Ba6ZrTe3Se5 (Fmm2)

This crystal was derived from Ba6ZrS8 (Fm-3m; itself a constructed crystal) by replacing 62.5% of the S by Se in an ordered pattern, then replacing S by Te.

The geometry is from r2SCAN (our DFT code, 500 eV cutoff) under symmetry constraints. Single-point runs followed with the hybrid HSE06 (VASP). Values from PBEsol (our DFT code) follow a separate relaxation.

Computing times, on virtual CPUs of a shared AMD EPYC server
Method | k-points | One run
r2SCAN (our DFT code) | 4×4×4 | 2.1 min on 2 CPUs
PBEsol (our DFT code) | 4×4×4 | 2.2 min on 1 CPU
r2SCAN+D3(BJ)-ATM (our DFT code) | 4×4×4 | 72 s on 2 CPUs
RS-DDH (VASP) | 2×2×2 | not given
HSE06 (VASP) | 2×2×2 | not given
One run is the wall time to compute the 15-atom cell from scratch, at fixed geometry with those k-points, plus any analysis of its bands, orbitals and charges, which differs between methods. One run of RS-DDH (VASP) leaves out the run for its permittivity. Semilocal runs correct the energies, forces and stresses of HSE06 (VASP) for a coarse k-mesh, and a single run's time leaves them out.

Spin-orbit coupling is left out of the properties listed below, though the crystal holds Te. The HSE06 k-mesh is coarse, which can put its gap about 0.05 eV off.

data_Ba6ZrTe3Se5
_symmetry_space_group_name_H-M 'Fmm2'
_symmetry_Int_Tables_number 42
_cell_length_a 13.166
_cell_length_b 13.513
_cell_length_c 13.401
_cell_angle_alpha 90
_cell_angle_beta 90
_cell_angle_gamma 90
loop_
_atom_site_label
_atom_site_fract_x
_atom_site_fract_y
_atom_site_fract_z
Se1 0.25 0.25 0.2514
Te1 0.2278 0 0.0004
Se2 0 0.2032 0.0006
Se3 0 0 0.2076
Te2 0 0 0.7788
Zr1 0 0 0.0054
Ba1 0 0.2455 0.2498
Ba2 0.2438 0 0.2507
Ba3 0.25 0.25 0.0012

Band gap (eV): r2SCAN gives 1.87, HSE06 gives 2.31, PBEsol gives 1.44
Formation energy (eV/atom): r2SCAN gives −2.063, PBEsol gives −1.761
Volume per atom (Å³): r2SCAN gives 39.74, PBEsol gives 37.95
Mean static permittivity: r2SCAN gives 13.6, PBEsol gives 14.9
Bulk modulus (GPa): PBEsol gives 34
Harmonic-mean electron mass (m_e): r2SCAN gives 0.709, HSE06 gives 0.642, PBEsol gives 0.571

In r2SCAN the gap is direct; the valence edge is mainly Te p and Se p.

At 0 K, r2SCAN finds no imaginary vibration at the zone centre.